Relaxed structures from a DFT study of H2S adsorbed on bare hexagonal La2O3(0001)

They can include metastable forms and reference structures, such as a clean host or a free molecule. Learned potentials proposed many of the starting structures, and made any amorphous part.

A slab (H2La36O54S), relaxed in r2SCAN+rVV10 with the first 45 atoms held:
93
Lattice="11.7859 0 0 -5.893 10.2069 0 0 0 27" pbc="T T F"
O 1.963 1.134 5
O 5.891 1.134 5
O 9.82 1.134 5
O -0.001 4.536 5
O 3.927 4.536 5
O 7.856 4.536 5
O -1.966 7.938 5
O 1.963 7.938 5
O 5.891 7.938 5
La -0.001 2.267 5.603
La 3.928 2.267 5.603
La 7.856 2.267 5.603
La -1.965 5.67 5.603
La 1.963 5.67 5.603
La 5.892 5.67 5.603
La -3.93 9.072 5.603
La -0.001 9.072 5.603
La 3.928 9.072 5.603
O 3.926 0 7.106
O 7.855 0 7.106
O 11.784 0 7.106
O 1.962 3.402 7.106
O 5.891 3.402 7.106
O 9.819 3.402 7.106
O -0.002 6.805 7.106
O 3.926 6.805 7.106
O 7.855 6.805 7.106
La 1.96 1.131 8.585
La 5.888 1.131 8.585
La 9.817 1.131 8.585
La -0.005 4.533 8.585
La 3.924 4.533 8.585
La 7.853 4.533 8.585
La -1.969 7.936 8.585
La 1.96 7.936 8.585
La 5.888 7.936 8.585
O -0.004 2.265 9.241
O 3.924 2.265 9.241
O 7.853 2.265 9.241
O -1.968 5.668 9.241
O 1.96 5.668 9.241
O 5.889 5.668 9.241
O -3.933 9.07 9.241
O -0.004 9.07 9.241
O 3.924 9.07 9.241
O 1.96 1.127 11.029
O 5.895 1.131 11.034
O 9.811 1.135 11.024
O -0.003 4.535 11.023
O 3.918 4.537 11.019
O 7.856 4.528 11.034
O -1.969 7.936 11.027
O 1.959 7.934 11.023
O 5.892 7.938 11.029
La -0.007 2.264 11.683
La 3.925 2.271 11.681
La 7.854 2.265 11.689
La -1.964 5.668 11.682
La 1.958 5.669 11.681
La 5.884 5.664 11.68
La -3.932 9.069 11.681
La -0.002 9.066 11.682
La 3.923 9.073 11.684
O 5.851 3.421 13.141
O 3.933 0 13.164
O 11.77 0.003 13.169
O -1.934 3.396 13.168
O 1.954 3.392 13.162
O -0.007 6.803 13.158
O 3.927 6.81 13.161
O 7.855 6.793 13.163
O 1.979 10.176 13.168
La 1.966 1.128 14.655
La 5.871 1.124 14.654
La 9.798 1.143 14.687
La -0.002 4.532 14.664
La 3.927 4.532 14.665
La 7.85 4.553 14.654
La -1.964 7.933 14.666
La 1.962 7.934 14.664
La 5.894 7.932 14.655
O 7.827 2.28 15.182
O 0.017 2.266 15.306
O 3.922 2.263 15.265
O -1.966 5.667 15.263
O 1.96 5.668 15.254
O 5.889 5.67 15.264
O -3.93 9.068 15.25
O -0.003 9.067 15.264
O 3.933 9.05 15.307
H -0.536 1.43 17.139
H 4.365 9.938 17.126
S 10.322 0.828 17.934

A slab (H2La36O54S), relaxed in r2SCAN+rVV10 with the first 45 atoms held:
93
Lattice="11.7859 0 0 -5.893 10.2069 0 0 0 27" pbc="T T F"
O 1.963 1.134 5
O 5.891 1.134 5
O 9.82 1.134 5
O -0.001 4.536 5
O 3.927 4.536 5
O 7.856 4.536 5
O -1.966 7.938 5
O 1.963 7.938 5
O 5.891 7.938 5
La -0.001 2.267 5.603
La 3.928 2.267 5.603
La 7.856 2.267 5.603
La -1.965 5.67 5.603
La 1.963 5.67 5.603
La 5.892 5.67 5.603
La -3.93 9.072 5.603
La -0.001 9.072 5.603
La 3.928 9.072 5.603
O 3.926 0 7.106
O 7.855 0 7.106
O 11.784 0 7.106
O 1.962 3.402 7.106
O 5.891 3.402 7.106
O 9.819 3.402 7.106
O -0.002 6.805 7.106
O 3.926 6.805 7.106
O 7.855 6.805 7.106
La 1.96 1.131 8.585
La 5.888 1.131 8.585
La 9.817 1.131 8.585
La -0.005 4.533 8.585
La 3.924 4.533 8.585
La 7.853 4.533 8.585
La -1.969 7.936 8.585
La 1.96 7.936 8.585
La 5.888 7.936 8.585
O -0.004 2.265 9.241
O 3.924 2.265 9.241
O 7.853 2.265 9.241
O -1.968 5.668 9.241
O 1.96 5.668 9.241
O 5.889 5.668 9.241
O -3.933 9.07 9.241
O -0.004 9.07 9.241
O 3.924 9.07 9.241
O 1.963 1.129 11.024
O 5.888 1.13 11.026
O 9.815 1.128 11.021
O -0.007 4.54 11.025
O 3.92 4.53 11.034
O 7.859 4.531 11.036
O -1.967 7.933 11.034
O 1.96 7.935 11.028
O 5.886 7.942 11.014
La -0.006 2.269 11.685
La 3.922 2.261 11.678
La 7.856 2.261 11.68
La -1.966 5.666 11.692
La 1.956 5.668 11.687
La 5.889 5.677 11.68
La -3.938 9.067 11.679
La -0.002 9.069 11.681
La 3.926 9.068 11.679
O 3.947 6.809 13.147
O 7.816 6.818 13.141
O -0.004 0.012 13.162
O 3.923 0.001 13.167
O 7.854 0 13.161
O 1.941 3.375 13.172
O 5.889 3.396 13.17
O 9.836 3.363 13.169
O 0.01 6.805 13.163
La 3.935 4.529 14.646
La 1.97 1.123 14.654
La 5.887 1.134 14.67
La 9.807 1.122 14.654
La 7.84 4.525 14.653
La -0.003 4.565 14.709
La 1.961 7.943 14.656
La 5.889 7.93 14.665
La -1.97 7.951 14.651
O -1.993 5.682 15.19
O 1.986 5.677 15.232
O -0.004 2.226 15.347
O 3.921 2.267 15.273
O 7.853 2.262 15.268
O 5.888 5.662 15.268
O -3.931 9.069 15.258
O -0.005 9.073 15.26
O 3.923 9.068 15.255
H 0.06 2.926 16.902
H 1.386 4.072 17.84
S 0.051 3.928 17.89

A slab (H2La36O54S), relaxed in r2SCAN+rVV10 with the first 45 atoms held:
93
Lattice="11.7859 0 0 -5.893 10.2069 0 0 0 27" pbc="T T F"
O 1.963 1.134 5
O 5.891 1.134 5
O 9.82 1.134 5
O -0.001 4.536 5
O 3.927 4.536 5
O 7.856 4.536 5
O -1.966 7.938 5
O 1.963 7.938 5
O 5.891 7.938 5
La -0.001 2.267 5.603
La 3.928 2.267 5.603
La 7.856 2.267 5.603
La -1.965 5.67 5.603
La 1.963 5.67 5.603
La 5.892 5.67 5.603
La -3.93 9.072 5.603
La -0.001 9.072 5.603
La 3.928 9.072 5.603
O 3.926 0 7.106
O 7.855 0 7.106
O 11.784 0 7.106
O 1.962 3.402 7.106
O 5.891 3.402 7.106
O 9.819 3.402 7.106
O -0.002 6.805 7.106
O 3.926 6.805 7.106
O 7.855 6.805 7.106
La 1.96 1.131 8.585
La 5.888 1.131 8.585
La 9.817 1.131 8.585
La -0.005 4.533 8.585
La 3.924 4.533 8.585
La 7.853 4.533 8.585
La -1.969 7.936 8.585
La 1.96 7.936 8.585
La 5.888 7.936 8.585
O -0.004 2.265 9.241
O 3.924 2.265 9.241
O 7.853 2.265 9.241
O -1.968 5.668 9.241
O 1.96 5.668 9.241
O 5.889 5.668 9.241
O -3.933 9.07 9.241
O -0.004 9.07 9.241
O 3.924 9.07 9.241
O 1.931 1.136 11.031
O 5.9 1.089 10.978
O -1.928 7.967 10.975
O 1.939 7.961 10.985
O 9.825 1.125 11.063
O 0.003 4.5 11.062
O 3.937 4.549 11.082
O 7.832 4.536 11.104
O 5.878 7.937 11.093
La 3.942 2.24 11.689
La 7.824 2.246 11.692
La -0.01 2.254 11.671
La -1.962 5.71 11.711
La 1.951 5.707 11.681
La 5.884 5.682 11.731
La 3.891 9.048 11.705
La -3.899 9.056 11.69
La 0.002 9.065 11.677
O 3.616 6.901 13.15
O -3.589 7.023 13.143
O 7.826 0.033 13.193
O 5.782 2.993 13.221
O -0.001 6.767 13.164
O 3.878 0.104 13.256
O 2.114 3.337 13.306
O 9.785 3.411 13.25
O -5.826 10.198 13.269
O 5.936 5.676 14.149
La 3.883 4.605 14.624
La 1.892 1.08 14.657
La 5.974 1.089 14.685
La 9.828 1.138 14.688
La -0.009 4.532 14.698
La 7.92 4.489 14.747
La -1.989 7.921 14.749
La 1.971 7.91 14.723
La 5.911 7.987 14.744
O -0.002 2.265 15.295
O 1.953 5.638 15.325
O 0.006 9.048 15.276
O 3.942 9.086 15.28
O 7.894 2.244 15.352
O -1.945 5.636 15.356
O -3.951 9.091 15.391
O 3.911 2.268 15.737
H 3.97 2.382 16.692
S 5.815 5.6 16.823
H 5.735 5.578 18.168

A slab (H2La36O54S), relaxed in r2SCAN+rVV10 with the first 45 atoms held:
93
Lattice="11.7859 0 0 -5.893 10.2069 0 0 0 27" pbc="T T F"
O 1.963 1.134 5
O 5.891 1.134 5
O 9.82 1.134 5
O -0.001 4.536 5
O 3.927 4.536 5
O 7.856 4.536 5
O -1.966 7.938 5
O 1.963 7.938 5
O 5.891 7.938 5
La -0.001 2.267 5.603
La 3.928 2.267 5.603
La 7.856 2.267 5.603
La -1.965 5.67 5.603
La 1.963 5.67 5.603
La 5.892 5.67 5.603
La -3.93 9.072 5.603
La -0.001 9.072 5.603
La 3.928 9.072 5.603
O 3.926 0 7.106
O 7.855 0 7.106
O 11.784 0 7.106
O 1.962 3.402 7.106
O 5.891 3.402 7.106
O 9.819 3.402 7.106
O -0.002 6.805 7.106
O 3.926 6.805 7.106
O 7.855 6.805 7.106
La 1.96 1.131 8.585
La 5.888 1.131 8.585
La 9.817 1.131 8.585
La -0.005 4.533 8.585
La 3.924 4.533 8.585
La 7.853 4.533 8.585
La -1.969 7.936 8.585
La 1.96 7.936 8.585
La 5.888 7.936 8.585
O -0.004 2.265 9.241
O 3.924 2.265 9.241
O 7.853 2.265 9.241
O -1.968 5.668 9.241
O 1.96 5.668 9.241
O 5.889 5.668 9.241
O -3.933 9.07 9.241
O -0.004 9.07 9.241
O 3.924 9.07 9.241
O 1.956 1.137 11.025
O 5.888 1.128 11.031
O 9.826 1.131 11.035
O 0 4.529 11.035
O 3.927 4.535 11.024
O 7.849 4.539 11.016
O -1.964 7.936 11.026
O 1.961 7.936 11.027
O 5.889 7.933 11.021
La -0.001 2.265 11.69
La 3.922 2.265 11.685
La 7.855 2.273 11.68
La -1.973 5.665 11.679
La 1.966 5.668 11.681
La 5.889 5.668 11.68
La -3.933 9.074 11.684
La -0.004 9.068 11.679
La 3.929 9.066 11.681
O 9.777 3.421 13.139
O 1.991 3.4 13.165
O 5.894 3.399 13.155
O -3.93 6.815 13.162
O -0.003 6.798 13.165
O 3.925 6.806 13.159
O -1.982 10.197 13.169
O 1.97 10.204 13.166
O 5.909 10.169 13.167
La 5.896 1.129 14.649
La 9.801 1.123 14.653
La 1.95 1.154 14.695
La 3.928 4.533 14.662
La 7.857 4.531 14.665
La -0.005 4.555 14.651
La -1.959 7.931 14.655
La 1.965 7.936 14.667
La 5.887 7.932 14.659
O -0.03 2.283 15.177
O 3.947 2.266 15.277
O 7.852 2.263 15.266
O -1.966 5.67 15.263
O 1.964 5.669 15.262
O 5.889 5.667 15.254
O -3.924 9.043 15.328
O -0.002 9.071 15.258
O 3.928 9.068 15.268
H -3.675 9.831 16.995
H 3.387 1.162 17.4
S 2.249 0.655 17.917

A slab (H2La36O54S), relaxed in r2SCAN+rVV10 with the first 45 atoms held:
93
Lattice="11.7859 0 0 -5.893 10.2069 0 0 0 27" pbc="T T F"
O 1.963 1.134 5
O 5.891 1.134 5
O 9.82 1.134 5
O -0.001 4.536 5
O 3.927 4.536 5
O 7.856 4.536 5
O -1.966 7.938 5
O 1.963 7.938 5
O 5.891 7.938 5
La -0.001 2.267 5.603
La 3.928 2.267 5.603
La 7.856 2.267 5.603
La -1.965 5.67 5.603
La 1.963 5.67 5.603
La 5.892 5.67 5.603
La -3.93 9.072 5.603
La -0.001 9.072 5.603
La 3.928 9.072 5.603
O 3.926 0 7.106
O 7.855 0 7.106
O 11.784 0 7.106
O 1.962 3.402 7.106
O 5.891 3.402 7.106
O 9.819 3.402 7.106
O -0.002 6.805 7.106
O 3.926 6.805 7.106
O 7.855 6.805 7.106
La 1.96 1.131 8.585
La 5.888 1.131 8.585
La 9.817 1.131 8.585
La -0.005 4.533 8.585
La 3.924 4.533 8.585
La 7.853 4.533 8.585
La -1.969 7.936 8.585
La 1.96 7.936 8.585
La 5.888 7.936 8.585
O -0.004 2.265 9.241
O 3.924 2.265 9.241
O 7.853 2.265 9.241
O -1.968 5.668 9.241
O 1.96 5.668 9.241
O 5.889 5.668 9.241
O -3.933 9.07 9.241
O -0.004 9.07 9.241
O 3.924 9.07 9.241
O 5.919 1.162 10.976
O 9.77 1.151 10.975
O 7.841 4.503 10.984
O 1.97 7.908 11.031
O 1.968 1.112 11.104
O 3.925 4.544 11.062
O 0.02 4.556 11.062
O -1.988 7.939 11.082
O 5.892 7.926 11.093
La -0.045 2.25 11.711
La 3.956 2.25 11.692
La 7.854 2.273 11.677
La -1.998 5.64 11.681
La 5.924 5.65 11.704
La 1.973 5.668 11.67
La -3.943 9.059 11.731
La 0.008 9.098 11.688
La 3.919 9.106 11.69
O 11.417 0.183 13.143
O 4.329 0.112 13.218
O -1.941 3.42 13.164
O 5.87 3.358 13.193
O 7.923 6.485 13.15
O 1.967 3.367 13.251
O 3.893 6.867 13.267
O -0.031 6.966 13.307
O 1.89 10.11 13.256
O -3.963 9.108 14.148
La -2.01 7.862 14.624
La 9.84 1.121 14.749
La 1.966 1.213 14.748
La 5.882 1.226 14.685
La -0.001 4.53 14.697
La 3.912 4.54 14.689
La 7.869 4.556 14.722
La 2.037 7.903 14.657
La 5.834 7.932 14.743
O 7.866 2.284 15.276
O -1.94 5.675 15.327
O 1.959 5.67 15.294
O 5.865 5.676 15.277
O 0.011 2.302 15.356
O 3.923 2.312 15.353
O 3.914 9.043 15.39
O -0.003 9.058 15.736
H -0.132 9.051 16.691
S -3.842 9.039 16.823
H -3.792 8.98 18.168
